Relaxed structures: Sr2Sc2CAs2

In Sr2Sc2CAs2, one Sr atom in 8 was replaced by Ag, Ba or La. All runs used one cell of 28 atoms, in which the atoms and the lattice relaxed.

Sr2Sc2CAs2 (P-6m2), relaxed in r2SCAN+rVV10 (VASP):
{"group": "P-6m2", "cell": {"a": 4.049, "c": 12.531}, "sites": [["As", "2g", 0, 0, 0.3745], ["C", "1c", "1/3", "2/3", 0], ["Sc", "1a", 0, 0, 0], ["Sc", "1d", "1/3", "2/3", 0.5], ["Sr", "2h", "1/3", "2/3", 0.2223]]}

Ag substituting for Sr in Sr2Sc2CAs2 (P-6m2), 1 in 8, relaxed in PBEsol (GPAW):
{"group": "P3m1", "cell": {"a": 7.912, "c": 12.317}, "sites": [["Ag", "1a", 0, 0, 0.2039], ["As", "1b", "1/3", "2/3", 0.3876], ["As", "1b", "1/3", "2/3", 0.6242], ["As", "3d", 0.3186, 0.1593, 0.3619], ["As", "3d", 0.3288, 0.1644, 0.6224], ["C", "1a", 0, 0, 0.0017], ["C", "3d", 0.5005, 0.0009, 0.0023], ["Sc", "1a", 0, 0, 0.4884], ["Sc", "1b", "1/3", "2/3", 0.9914], ["Sc", "3d", 0.3268, 0.1634, 0.0178], ["Sc", "3d", 0.5037, 0.0075, 0.4984], ["Sr", "1a", 0, 0, 0.7854], ["Sr", "3d", 0.0132, 0.5066, 0.2203], ["Sr", "3d", 0.5028, 0.0055, 0.7828]]}

Ag substituting for Sr in Sr2Sc2CAs2 (P-6m2), 1 in 8, relaxed in r2SCAN+rVV10 (VASP):
{"group": "P3m1", "cell": {"a": 7.977, "c": 12.424}, "sites": [["Ag", "1a", 0, 0, 0.2043], ["As", "1b", "1/3", "2/3", 0.3825], ["As", "1b", "1/3", "2/3", 0.6334], ["As", "3d", 0.3195, 0.1597, 0.3614], ["As", "3d", 0.331, 0.1655, 0.6226], ["C", "1a", 0, 0, 0.9961], ["C", "3d", 0.5001, 0.0002, 0.0024], ["Sc", "1a", 0, 0, 0.4888], ["Sc", "1b", "1/3", "2/3", 0.9911], ["Sc", "3d", 0.3253, 0.1627, 0.0177], ["Sc", "3d", 0.5001, 0.0001, 0.5], ["Sr", "1a", 0, 0, 0.7811], ["Sr", "3d", 0.0116, 0.5058, 0.2211], ["Sr", "3d", 0.5044, 0.0087, 0.7823]]}

Ba substituting for Sr in Sr2Sc2CAs2 (P-6m2), 1 in 8, relaxed in PBEsol (GPAW):
{"group": "P3m1", "cell": {"a": 8.02, "c": 12.57}, "sites": [["As", "1b", "1/3", "2/3", 0.3741], ["As", "1b", "1/3", "2/3", 0.6249], ["As", "3d", 0.3354, 0.1677, 0.6239], ["As", "3d", 0.3383, 0.1692, 0.3808], ["Ba", "1a", 0, 0, 0.2201], ["C", "1a", 0, 0, 0.9887], ["C", "3d", 0.0004, 0.5002, 0.0012], ["Sc", "1a", 0, 0, 0.5015], ["Sc", "1b", "1/3", "2/3", 0.0028], ["Sc", "3d", 0.0025, 0.5012, 0.5014], ["Sc", "3d", 0.3325, 0.1663, 0.9956], ["Sr", "1a", 0, 0, 0.7756], ["Sr", "3d", 0.0009, 0.5005, 0.7795], ["Sr", "3d", 0.5014, 0.0027, 0.2215]]}

Ba substituting for Sr in Sr2Sc2CAs2 (P-6m2), 1 in 8, relaxed in r2SCAN+rVV10 (VASP):
{"group": "P3m1", "cell": {"a": 8.095, "c": 12.642}, "sites": [["As", "1b", "1/3", "2/3", 0.3727], ["As", "1b", "1/3", "2/3", 0.6247], ["As", "3d", 0.3354, 0.1677, 0.6268], ["As", "3d", 0.3375, 0.1687, 0.3788], ["Ba", "1a", 0, 0, 0.2204], ["C", "1a", 0, 0, 0.9886], ["C", "3d", 0.0003, 0.5002, 0.0014], ["Sc", "1a", 0, 0, 0.502], ["Sc", "1b", "1/3", "2/3", 0.0042], ["Sc", "3d", 0, 0.5, 0.5015], ["Sc", "3d", 0.3327, 0.1663, 0.9947], ["Sr", "1a", 0, 0, 0.7744], ["Sr", "3d", 0.0024, 0.5012, 0.7779], ["Sr", "3d", 0.5015, 0.0031, 0.2234]]}
